Relaxed point defects in HoSeBr (Pmmn)

Each is one defect in a periodic cell, named by the atoms that it adds and removes. Nearby atoms may have rearranged, and its site needn't be the most stable one. Unless it was free, the lattice is the bulk crystal's, which may come from another functional.

One interstitial I atom (Br16Ho16ISe16, charge -1), relaxed in r2SCAN+rVV10:
49
Lattice="-8.1376 0 7.9226 -8.1376 0 -7.9226 0 -11.1779 7.9226" pbc="T T T"
Br -11.2 -1.281 -3.078
Br -7.165 -1.619 -3.007
Ho -5.079 -1.373 -1.161
Ho -9.161 -1.341 -1.161
Ho -9.078 -6.962 -1.092
Ho -13.216 -1.346 -1.145
Se -9.092 -4.145 -0.864
Se -5.086 -4.158 -0.833
Se -11.285 -6.965 0.67
Se -15.328 -1.428 0.742
Se -11.112 -1.428 0.75
Se -7.103 -1.325 0.817
Se -3.061 -1.323 0.824
Se -7.151 -6.906 0.864
Ho -11.205 -4.178 1.009
Ho -7.132 -4.133 1.137
Ho -3.039 -4.131 1.135
Ho -7.002 -9.787 1.418
Br -13.224 -0.163 2.811
Br -13.22 -4.222 2.938
Br -9.229 -4.093 2.968
Br -0.942 -4.094 2.968
Br -5.085 -4.017 3.034
Br -9.215 -9.708 3.108
I -5.085 -8.177 3.335
Br -15.192 -6.981 4.894
Br -11.25 -6.983 4.896
Br -7.42 -6.416 4.906
Br -2.754 -6.412 4.902
Br -11.138 -1.598 4.908
Br -7.103 -1.279 4.855
Ho -5.083 -6.968 6.404
Ho -13.221 -6.951 6.849
Ho -9.228 -6.967 6.838
Ho -9.149 -1.344 6.763
Se -5.088 -4.138 6.945
Se -5.088 -9.756 6.984
Se -9.213 -4.146 7.057
Se -9.267 -9.741 7.18
Se -0.901 -9.739 7.179
Se -13.221 -9.729 7.256
Se -7.021 -6.965 8.596
Se -11.158 -6.902 8.793
Ho -7.104 -4.179 8.933
Ho -7.126 -9.716 9.006
Ho -3.043 -9.715 9.003
Ho -11.306 -9.784 9.341
Br -5.082 -9.705 10.912
Br -9.092 -9.705 11.031

One interstitial I atom (Br16Ho16ISe16, charge +1), loosely relaxed in r2SCAN+rVV10:
49
Lattice="-8.1376 0 7.9226 -8.1376 0 -7.9226 0 -11.1779 7.9226" pbc="T T T"
Br -11.257 -1.436 -3.118
Br -7.049 -1.437 -3.124
Ho -9.15 -7.07 -1.305
Ho -9.151 -1.339 -1.29
Se -9.151 -4.205 -1.17
Ho -13.248 -1.367 -1.152
Ho -5.047 -1.363 -1.171
Se -4.836 -4.206 -0.918
Se -11.154 -6.991 0.72
Se -7.139 -6.991 0.715
Ho -11.223 -4.207 0.715
Ho -7.074 -4.204 0.708
Se -7.15 -1.431 0.741
Se -11.141 -1.431 0.751
Se -15.198 -1.414 0.911
Se -3.1 -1.415 0.902
Ho -7.112 -9.78 1.173
Ho -3.318 -4.202 1.477
Br -9.145 -4.383 2.487
Br -9.153 -9.827 3.057
Br -5.082 -9.795 3.064
Br -12.791 -4.205 3.074
Br -5.494 -4.205 3.068
Br -1.016 -4.204 3.106
Br -15.177 -6.97 4.794
Br -3.12 -6.97 4.786
Br -11.137 -7.259 4.904
Br -7.158 -7.275 4.91
Br -11.143 -1.151 4.912
Br -7.142 -1.133 4.923
I -9.129 -4.206 5.278
Ho -5.114 -7.047 6.748
Ho -13.172 -7.051 6.751
Ho -9.153 -7.013 6.888
Ho -9.145 -1.394 6.889
Se -5.328 -4.207 7.02
Se -13.213 -9.798 7.112
Se -9.148 -9.773 7.12
Se -5.088 -9.797 7.112
Se -1.012 -9.814 7.11
Se -9.139 -4.2 7.825
Se -11.236 -6.994 8.831
Se -7.061 -6.995 8.823
Ho -11.188 -9.806 9.104
Ho -7.109 -9.805 9.103
Ho -3.053 -9.784 9.091
Ho -6.841 -4.207 9.421
Br -9.148 -9.757 10.989
Br -5.075 -9.791 10.984

One interstitial I atom (Br16Ho16ISe16, atomic moments summing to 0.7 μB), relaxed in r2SCAN+rVV10:
49
Lattice="-8.1376 0 7.9226 -8.1376 0 -7.9226 0 -11.1779 7.9226" pbc="T T T"
Br -11.181 -1.327 -3.101
Br -7.126 -1.557 -3.001
Ho -13.222 -1.362 -1.216
Ho -9.15 -1.352 -1.179
Ho -9.105 -6.938 -1.111
Ho -5.085 -1.36 -1.102
Se -9.124 -4.142 -0.844
Se -5.086 -4.142 -0.842
Se -15.321 -1.406 0.71
Se -11.132 -1.406 0.726
Se -11.196 -6.948 0.827
Se -7.123 -6.912 0.82
Se -7.128 -1.33 0.842
Se -3.035 -1.33 0.836
Ho -11.189 -4.155 1.099
Ho -7.125 -4.13 1.138
Ho -3.044 -4.131 1.129
Ho -7.068 -9.759 1.201
Br -13.284 -0.071 2.719
Br -13.224 -4.153 3.006
Br -9.179 -4.106 3.017
Br -5.083 -4.092 3.034
Br -0.992 -4.104 3.01
Br -9.127 -9.725 3.072
I -5.019 -8.437 3.237
Br -7.124 -1.318 4.818
Br -11.194 -6.952 4.859
Br -15.248 -6.945 4.861
Br -11.195 -1.49 4.898
Br -7.221 -6.535 4.96
Br -2.943 -6.483 4.973
Ho -9.165 -1.353 6.727
Ho -13.218 -6.927 6.759
Ho -9.194 -6.947 6.807
Ho -5.083 -6.919 6.76
Se -5.086 -9.724 7.044
Se -13.22 -9.73 7.111
Se -9.186 -9.734 7.103
Se -0.982 -9.731 7.1
Se -9.184 -4.144 7.068
Se -5.087 -4.133 7.051
Se -11.178 -6.909 8.741
Se -7.108 -6.946 8.748
Ho -7.123 -4.153 9.017
Ho -11.24 -9.783 9.125
Ho -7.135 -9.726 9.06
Ho -3.031 -9.727 9.058
Br -5.081 -9.72 10.949
Br -9.171 -9.718 10.992
